Relaxed surfaces of CsCdAgTe2 (Pnma)

Miller indices refer to the conventional cell with roughly a = 10.9 Å, b = 4.7 Å, c = 12.2 Å. A slab's termination, or an adsorbate's site, needn't be the most stable one. Unless it was free, the lattice is the bulk crystal's, which may come from another functional.

A (100) slab (4 Ag, 4 Cd, 4 Cs and 8 Te atoms), relaxed in r2SCAN+rVV10 with the first 6 atoms held:
20
Lattice="4.7946 0 0 0 12.3459 0 0 0 27.3191" pbc="T T F"
Ag 1.199 11.816 11.764
Te 3.596 5.694 12.609
Cs 3.596 2.149 13.589
Cs 1.199 8.322 13.73
Te 1.199 11.867 14.71
Ag 3.596 5.643 15.555
Cs 1.199 10.489 8.397
Te 1.199 6.721 9.007
Te 1.199 2.015 10.242
Cd 3.596 7.543 10.322
Ag 3.596 0.657 10.501
Cd 1.199 4.76 11.151
Te 3.596 10.27 11.268
Te 1.199 4.097 16.051
Cd 3.596 10.933 16.168
Ag 1.199 6.83 16.818
Cd 1.199 1.37 16.997
Te 3.596 8.188 17.077
Te 3.596 0.548 18.312
Cs 3.596 4.316 18.922

A (010) slab (12 Ag, 12 Cd, 12 Cs and 24 Te atoms), relaxed in r2SCAN+rVV10:
60
Lattice="11.0803 0 0 0 12.3459 0 0 0 28.3664" pbc="T T F"
Te 1.456 6.689 8.021
Cs 8.207 8.157 8.021
Cs 2.667 10.362 8.021
Te 6.996 11.83 8.021
Te 0.476 1.83 8.093
Te 6.016 4.343 8.093
Cd 5.396 1.739 8.587
Cd 10.936 4.434 8.587
Ag 4.125 6.28 8.561
Ag 9.665 12.238 8.561
Te 5.137 8.23 10.413
Te 10.677 10.288 10.413
Cd 0.513 7.604 10.528
Cd 6.054 10.915 10.528
Te 3.806 0.512 10.615
Ag 0.768 0.658 10.639
Ag 6.308 5.515 10.639
Te 9.346 5.661 10.615
Cs 8.334 2.212 10.712
Cs 2.794 3.961 10.712
Ag 4.628 6.772 12.792
Ag 10.168 11.747 12.792
Cs 8.246 8.3 12.931
Cs 2.706 10.219 12.931
Cd 5.066 1.498 13.007
Cd 10.606 4.675 13.007
Te 1.709 6.669 12.97
Te 7.249 11.85 12.97
Te 0.392 1.991 13.104
Te 5.932 4.182 13.104
Te 5.149 8.164 15.262
Te 10.689 10.355 15.262
Te 3.831 0.496 15.396
Cs 8.374 2.127 15.436
Cs 2.834 4.046 15.436
Te 9.371 5.677 15.396
Cd 0.474 7.671 15.36
Cd 6.015 10.848 15.36
Ag 0.912 0.599 15.574
Ag 6.452 5.574 15.574
Ag 4.773 6.831 17.727
Cs 8.286 8.385 17.655
Cs 2.746 10.133 17.655
Ag 10.313 11.688 17.727
Cd 5.027 1.431 17.839
Cd 10.567 4.742 17.839
Te 1.734 6.685 17.752
Te 7.274 11.834 17.752
Te 0.403 2.057 17.953
Te 5.944 4.116 17.953
Ag 1.415 0.107 19.805
Ag 6.956 6.066 19.805
Cd 0.144 7.912 19.78
Cd 5.684 10.607 19.78
Te 4.084 0.516 20.345
Cs 8.414 1.984 20.345
Cs 2.873 4.189 20.345
Te 9.624 5.657 20.345
Te 5.064 8.003 20.274
Te 10.604 10.516 20.274

A (210) slab (12 Ag, 12 Cd, 12 Cs and 24 Te atoms), relaxed in r2SCAN+rVV10 with the first 24 atoms held:
60
Lattice="12.3459 0 0 0 14.6535 0 0 0 27.9244" pbc="T T F"
Ag 5.643 4.312 11.815
Ag 0.529 11.639 11.815
Ag 6.702 7.204 12.483
Ag 11.816 14.53 12.483
Cd 1.485 6.909 12.739
Cd 4.688 14.235 12.739
Cs 2.149 2.826 13.102
Cs 4.024 10.152 13.102
Te 4.144 6.206 13.347
Te 2.029 13.533 13.347
Te 5.694 2.085 13.743
Te 0.479 9.411 13.743
Te 11.867 5.242 14.181
Te 6.652 12.569 14.181
Te 10.317 1.121 14.578
Te 8.202 8.447 14.578
Cs 8.322 4.501 14.822
Cs 10.197 11.828 14.822
Cd 7.658 0.418 15.186
Cd 10.861 7.745 15.186
Ag 0.529 0.123 15.441
Ag 5.643 7.45 15.441
Ag 11.816 3.014 16.109
Ag 6.702 10.341 16.109
Te 4.23 3.524 9.139
Te 1.943 10.851 9.139
Cs 4.189 7.2 9.241
Cs 1.984 14.527 9.241
Cd 1.629 3.939 9.714
Cd 4.544 11.265 9.714
Te 0.397 6.447 10.08
Te 5.776 13.774 10.08
Te 11.913 2.302 10.509
Te 6.606 9.629 10.509
Ag 5.003 1.7 10.916
Te 8.098 5.331 10.874
Ag 1.17 9.027 10.916
Te 10.421 12.657 10.874
Cs 8.532 1.41 11.049
Cs 9.986 8.737 11.049
Cd 10.736 4.703 11.48
Cd 7.783 12.03 11.48
Cd 4.563 2.623 16.445
Cd 1.61 9.95 16.445
Cs 2.36 5.917 16.875
Cs 3.813 13.243 16.875
Ag 11.176 5.627 17.008
Ag 7.343 12.953 17.008
Te 1.925 1.996 17.051
Te 4.248 9.323 17.051
Te 5.74 5.025 17.416
Te 0.433 12.352 17.416
Te 6.57 0.88 17.844
Te 11.949 8.207 17.844
Cd 7.802 3.388 18.211
Cd 10.717 10.715 18.211
Cs 10.362 0.127 18.683
Cs 8.157 7.453 18.683
Te 10.403 3.803 18.785
Te 8.115 11.13 18.785

A (011) slab (12 Ag, 12 Cd, 12 Cs and 24 Te atoms), relaxed in r2SCAN+rVV10:
60
Lattice="11.0803 0 0 0 13.2442 0 0 0 30.4671" pbc="T T F"
Cs 8.343 3.274 8.223
Cs 8.278 9.896 8.223
Te 9.55 6.535 9.355
Te 7.071 13.157 9.355
Ag 9.72 0.195 10.03
Ag 6.9 6.817 10.03
Te 0.411 2.264 10.242
Te 5.129 8.886 10.242
Cd 5.325 1.685 10.657
Cd 0.215 8.307 10.657
Te 5.903 4.327 11.038
Te 10.717 10.949 11.038
Cd 10.64 4.698 11.326
Cd 5.981 11.32 11.326
Ag 0.792 0.201 12.142
Te 1.802 6.525 12.056
Ag 4.748 6.823 12.142
Te 3.738 13.147 12.056
Cs 8.355 1.605 12.827
Cs 8.266 8.227 12.827
Cs 2.8 3.273 13.302
Cs 2.74 9.895 13.302
Ag 6.444 4.83 13.794
Ag 10.177 11.452 13.794
Te 9.379 4.889 13.932
Te 7.241 11.511 13.932
Cd 5.012 0.067 14.627
Cd 0.528 6.689 14.627
Te 0.366 0.551 14.916
Te 5.174 7.173 14.916
Te 5.906 2.599 15.551
Te 10.714 9.221 15.551
Cd 10.552 3.083 15.84
Cd 6.068 9.706 15.84
Te 1.701 4.884 16.535
Te 3.839 11.506 16.535
Ag 4.637 4.943 16.673
Ag 0.904 11.565 16.673
Cs 8.28 6.5 17.165
Cs 8.34 13.122 17.165
Cs 2.814 1.546 17.64
Cs 2.726 8.168 17.64
Ag 6.332 2.949 18.325
Ag 10.288 9.572 18.325
Te 9.278 3.247 18.411
Te 7.342 9.87 18.411
Cd 0.441 5.075 19.142
Cd 5.1 11.697 19.142
Te 5.177 5.446 19.43
Te 0.363 12.068 19.43
Cd 10.865 1.465 19.811
Cd 5.755 8.087 19.811
Te 5.952 0.887 20.225
Te 10.669 7.509 20.225
Ag 4.18 2.956 20.438
Ag 1.36 9.578 20.438
Te 1.531 3.238 21.112
Te 4.01 9.86 21.112
Cs 2.737 6.499 22.244
Cs 2.803 13.121 22.244

A (101) slab (8 Ag, 8 Cd, 8 Cs and 16 Te atoms), relaxed in r2SCAN+rVV10 with the first 18 atoms held:
40
Lattice="4.7946 0 0 0 16.5889 0 0 0 33.1536" pbc="T T F"
Ag 1.199 9.378 12.639
Te 3.596 7.975 13.32
Te 1.199 3.802 14.158
Cd 3.596 5.376 14.405
Te 1.199 11.384 14.797
Cs 3.596 1.098 15.078
Cd 1.199 14.318 15.126
Cs 1.199 8.091 16.436
Cd 3.596 11.459 16.389
Te 3.596 14.393 16.717
Cd 1.199 3.812 17.11
Te 3.596 5.386 17.357
Te 1.199 1.213 18.194
Te 3.596 10.102 18.856
Ag 3.596 16.399 18.876
Cs 1.199 13.187 19.307
Ag 3.596 7.316 19.583
Ag 1.199 9.273 20.178
Te 3.596 13.847 8.33
Cs 1.199 0.19 8.634
Cd 1.199 12.487 8.713
Te 1.199 9.896 9.722
Te 3.596 2.685 10.368
Cs 1.199 5.841 10.856
Ag 3.596 9.303 10.865
Ag 3.596 0.324 11.778
Ag 1.199 2.116 11.815
Cs 3.596 12.711 12.062
Te 1.199 15.662 12.627
Cs 3.596 3.363 20.431
Ag 1.199 0.035 20.841
Te 1.199 6.468 20.961
Te 3.596 15.345 21.559
Cd 3.596 12.653 22.216
Te 1.199 11.215 22.532
Te 1.199 1.983 23.096
Cs 3.596 8.519 23.251
Cd 1.199 5.11 23.474
Cd 3.596 2.708 24.296
Te 3.596 5.332 25.127

A (111) slab (12 Ag, 12 Cd, 12 Cs and 24 Te atoms), relaxed in r2SCAN+rVV10 with the first 24 atoms held:
60
Lattice="12.0731 0 0 1.9041 13.1066 0 0 0 29.1919" pbc="T T F"
Cd 3.777 9.734 12.167
Te 2.788 3.699 12.335
Te 2.924 12.362 12.712
Cd 1.935 6.327 12.88
Cs 11.846 10.064 13.219
Cs 11.024 3.492 13.271
Ag 9.219 7.046 13.709
Cd 7.02 2.572 13.877
Te 9.043 0.428 14.042
Ag 2.231 1.49 14.065
Te 8.009 9.632 14.075
Te 3.958 7.883 14.364
Te 11.923 6.701 14.828
Te 4.934 1.05 15.15
Te 7.873 4.952 15.117
Ag 13.651 13.094 15.127
Cd 8.861 12.012 15.315
Ag 6.662 7.538 15.483
Cs 4.858 11.092 15.921
Cs 4.035 4.52 15.973
Cd 1.873 8.257 16.312
Te 0.884 2.221 16.48
Te 13.093 10.885 16.857
Cd 12.104 4.849 17.025
Te 4.463 5.134 7.746
Cs 0.801 4.974 8.838
Cs 1.834 11.499 8.983
Cd 4.186 7.413 9.095
Te 10.891 1.864 9.726
Te 9.958 11.159 9.751
Ag 4.307 3.831 10.065
Ag 11.159 8.76 10.122
Te 5.695 9.494 10.101
Cd 9.054 3.945 10.215
Te 1.759 8.114 10.648
Te 9.733 6.499 10.941
Te 6.797 2.529 11
Cd 8.877 0.327 11.141
Ag 8.406 9.264 11.223
Ag 1.081 1.736 11.323
Cs 6.721 12.623 11.643
Cs 6.131 6.145 11.928
Cs 9.75 8.439 17.264
Cs 9.16 1.961 17.549
Ag 2.727 12.848 17.869
Ag 7.475 5.32 17.969
Cd 5.1 1.15 18.051
Te 9.084 12.055 18.192
Te 6.148 8.085 18.251
Te 2.049 6.47 18.544
Cd 6.827 10.639 18.977
Te 10.186 5.09 19.091
Ag 4.722 5.824 19.07
Ag 11.574 10.753 19.127
Te 5.923 3.425 19.441
Te 4.99 12.72 19.466
Cd 11.696 7.171 20.097
Cs 1.974 3.085 20.209
Cs 3.007 9.61 20.354
Te 11.418 9.45 21.446

A (302) slab (16 Ag, 16 Cd, 16 Cs and 32 Te atoms), relaxed in r2SCAN+rVV10 with the first 38 atoms held:
80
Lattice="4.7946 0 0 0 43.161 0 0 0 28.3482" pbc="T T F"
Te 3.596 4.422 11.929
Ag 1.199 37.467 12.027
Ag 3.596 1.549 12.111
Cd 1.199 14.866 12.183
Cd 1.199 25.557 12.243
Cs 3.596 40.702 12.218
Cs 1.199 19.194 12.339
Te 3.596 35.959 12.428
Te 1.199 31.703 12.453
Te 3.596 16.364 12.726
Te 1.199 12.107 12.751
Cs 3.596 28.872 12.84
Cd 3.596 22.51 12.936
Cs 1.199 7.364 12.961
Cd 3.596 33.201 12.996
Ag 1.199 3.356 13.068
Te 1.199 0.483 13.25
Ag 3.596 10.6 13.152
Te 3.596 25.327 13.819
Te 1.199 39.023 14.529
Te 3.596 20.706 15.099
Ag 1.199 10.589 15.196
Ag 3.596 17.833 15.28
Cs 3.596 13.824 15.387
Cd 1.199 31.149 15.353
Cd 1.199 41.84 15.412
Cs 1.199 35.477 15.508
Te 1.199 4.825 15.622
Te 3.596 9.081 15.597
Te 1.199 28.391 15.92
Te 3.596 32.647 15.896
Cs 3.596 1.995 16.009
Cs 1.199 23.648 16.13
Cd 3.596 38.793 16.106
Cd 3.596 6.323 16.165
Ag 1.199 19.639 16.237
Ag 3.596 26.883 16.321
Te 1.199 16.766 16.419
Te 1.199 6.109 7.913
Te 3.596 31.292 8.601
Te 3.596 19.643 8.76
Cs 3.596 24.419 8.929
Cs 1.199 2.676 9.308
Cd 1.199 8.482 9.285
Te 1.199 15.511 9.323
Ag 1.199 20.69 9.346
Cd 1.199 41.601 9.283
Ag 3.596 28.711 9.448
Te 1.199 38.831 9.398
Te 3.596 43.083 9.36
Cd 3.596 5.968 9.563
Cs 1.199 34.204 9.563
Cs 3.596 12.742 9.729
Cd 3.596 17.052 9.705
Ag 1.199 30.413 9.715
Te 1.199 27.245 10.004
Ag 3.596 37.793 10.317
Te 3.596 9.106 10.546
Te 1.199 22.732 11.356
Te 3.596 41.617 16.992
Te 1.199 12.083 17.802
Ag 1.199 26.557 18.031
Te 3.596 37.105 18.344
Cd 1.199 4.136 18.643
Cs 1.199 8.446 18.619
Ag 3.596 33.936 18.633
Cd 1.199 15.22 18.785
Cs 3.596 30.146 18.786
Te 3.596 25.519 18.95
Ag 1.199 35.639 18.901
Ag 3.596 0.498 19.002
Te 3.596 5.678 19.025
Cs 3.596 18.513 19.04
Te 1.199 21.267 18.988
Cd 3.596 12.707 19.063
Cd 3.596 22.749 19.065
Cs 1.199 39.931 19.419
Te 1.199 1.546 19.588
Te 1.199 33.057 19.747
Te 3.596 15.08 20.435
